Relaxed structures from a DFT study of CH4 adsorbed on bare amorphous InGaZnO4

They can include metastable forms and reference structures, such as a clean host or a free molecule. Learned potentials proposed many of the starting structures, and made any amorphous part.

A slab (CGa12H10In12O51Zn12), relaxed in r2SCAN+rVV10 with the first 49 atoms held:
98
Lattice="10.829 0 0 0.3179 10.7511 0 0 0 28" pbc="T T F"
H 6.159 1.301 5.038
H 9.985 6.903 5
O 6.706 1.677 5.732
H 1.831 8.44 5.737
O 10.09 6.826 5.95
H 6.772 5.285 6.134
O 8.868 9.608 6.05
O 2.513 8.651 6.381
H 3.297 10.146 6.561
Zn 3.717 7.121 6.902
Zn 6.086 3.032 7.03
O 6.423 4.947 6.963
O 2.601 5.678 7.016
In 7.698 0.346 7.124
Zn 0.766 6.134 7.088
Ga 9.493 8.29 7.071
O 3.888 10.652 7.162
O 5.386 7.717 7.442
O 4.489 2.702 8.114
O 0.259 7.92 8.051
O 1.716 3.176 8.243
Zn 1.709 9.127 8.236
Ga 4.83 9.322 8.173
O 7.258 2.042 8.269
In 2.622 1.39 8.402
H 9.552 5.044 8.396
O 10.501 5.272 8.447
O 8.415 7.617 8.45
O 6.345 10.305 8.376
In 3.377 4.463 8.578
In 6.727 6.307 8.645
O 9.246 10.389 8.787
O 0.994 0.127 8.881
O 3.435 8.629 9.243
In 5.629 1.426 9.6
O 8.09 4.944 9.619
O 4.987 5.459 9.582
Ga 10.218 0.599 9.681
O 9.913 2.411 9.734
Zn 8.079 2.971 9.749
In 10.23 7.105 9.838
In 7.68 9.351 9.783
In 0.573 3.853 9.89
O 3.678 0.929 10.12
O 2.184 5.177 10.183
Zn 4.381 7.154 10.381
O 6.287 7.765 10.385
O 6.467 2.804 10.964
Zn 2.419 8.977 10.968
O 6.561 0.066 11.006
O 0.613 8.414 10.982
O 10.432 5.527 11.191
O 8.833 8.293 11.179
Zn 5.691 4.551 11.289
O 1.506 2.469 11.423
Ga 8.695 5.004 11.42
O 9.991 0.29 11.528
Ga 2.925 1.266 11.795
O 3.232 7.311 11.917
Ga 7.111 7.511 12.118
Ga 10.213 9.252 12.07
In 2.365 5.39 12.227
O 7.146 5.66 12.158
O 9.023 3.422 12.298
O 2.868 10.261 12.29
In 10.655 2.038 12.63
O 4.255 4.565 12.599
In 6.4 1.171 12.68
O 4.352 1.68 12.898
O 5.781 8.383 13.247
Zn 3.89 8.475 13.355
O 8.344 7.814 13.55
Ga 4.694 3.286 13.849
O 1.21 4.715 13.815
O 6.534 2.894 13.929
O 10.678 9.58 13.855
O 1.355 1.495 14.032
Ga 8.272 3.392 14.023
Zn 1.88 10.407 14.005
O 7.476 10.626 14.228
O 9.372 1.943 14.363
Zn 9.032 0.101 14.537
Ga 7.035 8.878 14.525
O 2.51 8.732 14.668
O 8.849 4.951 14.835
Zn 0.817 8.044 14.808
Ga 8.593 6.808 15.095
In 1.951 3.082 15.225
Ga 10.741 5.034 15.166
O 3.9 3.329 15.435
O 10.446 6.843 15.482
O 7.441 7.885 16.002
O 0.474 3.836 16.353
H 9.898 0.608 16.554
H 9.247 9.783 16.569
H 10.974 9.812 17.023
C 10.047 10.383 17.024
H 9.734 10.574 18.049

A slab (CGa12H10In12O51Zn12), relaxed in r2SCAN+rVV10 with the first 49 atoms held:
98
Lattice="10.829 0 0 0.3179 10.7511 0 0 0 28" pbc="T T F"
H 6.159 1.301 5.038
H 9.985 6.903 5
O 6.706 1.677 5.732
H 1.831 8.44 5.737
O 10.09 6.826 5.95
H 6.772 5.285 6.134
O 8.868 9.608 6.05
O 2.513 8.651 6.381
H 3.297 10.146 6.561
Zn 3.717 7.121 6.902
Zn 6.086 3.032 7.03
O 6.423 4.947 6.963
O 2.601 5.678 7.016
In 7.698 0.346 7.124
Zn 0.766 6.134 7.088
Ga 9.493 8.29 7.071
O 3.888 10.652 7.162
O 5.386 7.717 7.442
O 4.489 2.702 8.114
O 0.259 7.92 8.051
O 1.716 3.176 8.243
Zn 1.709 9.127 8.236
Ga 4.83 9.322 8.173
O 7.258 2.042 8.269
In 2.622 1.39 8.402
H 9.552 5.044 8.396
O 10.501 5.272 8.447
O 8.415 7.617 8.45
O 6.345 10.305 8.376
In 3.377 4.463 8.578
In 6.727 6.307 8.645
O 9.246 10.389 8.787
O 0.994 0.127 8.881
O 3.435 8.629 9.243
In 5.629 1.426 9.6
O 8.09 4.944 9.619
O 4.987 5.459 9.582
Ga 10.218 0.599 9.681
O 9.913 2.411 9.734
Zn 8.079 2.971 9.749
In 10.23 7.105 9.838
In 7.68 9.351 9.783
In 0.573 3.853 9.89
O 3.678 0.929 10.12
O 2.184 5.177 10.183
Zn 4.381 7.154 10.381
O 6.287 7.765 10.385
O 6.467 2.804 10.964
Zn 2.419 8.977 10.968
O 6.562 0.066 11.006
O 0.613 8.414 10.982
O 10.432 5.527 11.191
O 8.833 8.293 11.179
Zn 5.691 4.551 11.289
O 1.505 2.468 11.423
Ga 8.695 5.004 11.42
O 9.99 0.29 11.528
Ga 2.925 1.266 11.795
O 3.232 7.312 11.917
Ga 7.112 7.511 12.118
Ga 10.213 9.252 12.07
In 2.365 5.39 12.227
O 7.147 5.66 12.158
O 9.023 3.422 12.298
O 2.868 10.261 12.29
In 10.655 2.038 12.631
O 4.256 4.566 12.599
In 6.4 1.171 12.679
O 4.351 1.681 12.898
O 5.782 8.384 13.247
Zn 3.89 8.476 13.355
O 8.345 7.814 13.55
Ga 4.694 3.286 13.849
O 1.211 4.716 13.816
O 6.535 2.894 13.928
O 10.678 9.579 13.855
O 1.356 1.494 14.031
Ga 8.272 3.391 14.024
Zn 1.88 10.406 14.005
O 7.476 10.626 14.225
O 9.373 1.944 14.366
Zn 9.032 0.101 14.535
Ga 7.036 8.879 14.524
O 2.51 8.731 14.668
O 8.848 4.95 14.835
Zn 0.817 8.043 14.808
Ga 8.592 6.807 15.094
In 1.952 3.081 15.225
Ga 10.741 5.034 15.167
O 3.9 3.329 15.435
O 10.445 6.843 15.483
O 7.441 7.885 16.001
O 0.473 3.834 16.352
H 9.839 0.633 16.567
H 9.262 9.764 16.572
H 10.995 9.867 16.997
C 10.042 10.393 17.022
H 9.741 10.553 18.056

A slab (CGa12H10In12O51Zn12), relaxed in r2SCAN+rVV10 with the first 49 atoms held:
98
Lattice="10.829 0 0 0.3179 10.7511 0 0 0 28" pbc="T T F"
H 6.159 1.301 5.038
H 9.985 6.903 5
O 6.706 1.677 5.732
H 1.831 8.44 5.737
O 10.09 6.826 5.95
H 6.772 5.285 6.134
O 8.868 9.608 6.05
O 2.513 8.651 6.381
H 3.297 10.146 6.561
Zn 3.717 7.121 6.902
Zn 6.086 3.032 7.03
O 6.423 4.947 6.963
O 2.601 5.678 7.016
In 7.698 0.346 7.124
Zn 0.766 6.134 7.088
Ga 9.493 8.29 7.071
O 3.888 10.652 7.162
O 5.386 7.717 7.442
O 4.489 2.702 8.114
O 0.259 7.92 8.051
O 1.716 3.176 8.243
Zn 1.709 9.127 8.236
Ga 4.83 9.322 8.173
O 7.258 2.042 8.269
In 2.622 1.39 8.402
H 9.552 5.044 8.396
O 10.501 5.272 8.447
O 8.415 7.617 8.45
O 6.345 10.305 8.376
In 3.377 4.463 8.578
In 6.727 6.307 8.645
O 9.246 10.389 8.787
O 0.994 0.127 8.881
O 3.435 8.629 9.243
In 5.629 1.426 9.6
O 8.09 4.944 9.619
O 4.987 5.459 9.582
Ga 10.218 0.599 9.681
O 9.913 2.411 9.734
Zn 8.079 2.971 9.749
In 10.23 7.105 9.838
In 7.68 9.351 9.783
In 0.573 3.853 9.89
O 3.678 0.929 10.12
O 2.184 5.177 10.183
Zn 4.381 7.154 10.381
O 6.287 7.765 10.385
O 6.467 2.804 10.964
Zn 2.419 8.977 10.968
O 6.562 0.066 11.006
O 0.613 8.414 10.982
O 10.432 5.527 11.191
O 8.834 8.293 11.179
Zn 5.691 4.551 11.289
O 1.505 2.468 11.423
Ga 8.695 5.004 11.42
O 9.99 0.29 11.528
Ga 2.925 1.265 11.795
O 3.232 7.312 11.917
Ga 7.112 7.511 12.118
Ga 10.213 9.252 12.069
In 2.365 5.391 12.227
O 7.147 5.66 12.158
O 9.023 3.422 12.298
O 2.868 10.261 12.29
In 10.655 2.038 12.631
O 4.256 4.566 12.599
In 6.4 1.171 12.679
O 4.352 1.681 12.898
O 5.782 8.384 13.247
Zn 3.891 8.476 13.355
O 8.345 7.814 13.55
Ga 4.695 3.286 13.849
O 1.212 4.716 13.816
O 6.535 2.894 13.929
O 10.679 9.578 13.854
O 1.356 1.494 14.031
Ga 8.272 3.391 14.024
Zn 1.881 10.406 14.005
O 7.477 10.627 14.225
O 9.374 1.944 14.366
Zn 9.033 0.101 14.534
Ga 7.037 8.879 14.525
O 2.511 8.731 14.668
O 8.849 4.95 14.835
Zn 0.818 8.043 14.808
Ga 8.593 6.807 15.095
In 1.952 3.081 15.225
Ga 10.742 5.034 15.167
O 3.901 3.329 15.435
O 10.446 6.842 15.484
O 7.442 7.885 16.001
O 0.473 3.833 16.352
H 9.874 0.637 16.554
H 9.288 9.774 16.576
H 11.023 9.87 16.993
C 10.073 10.402 17.018
H 9.777 10.573 18.052
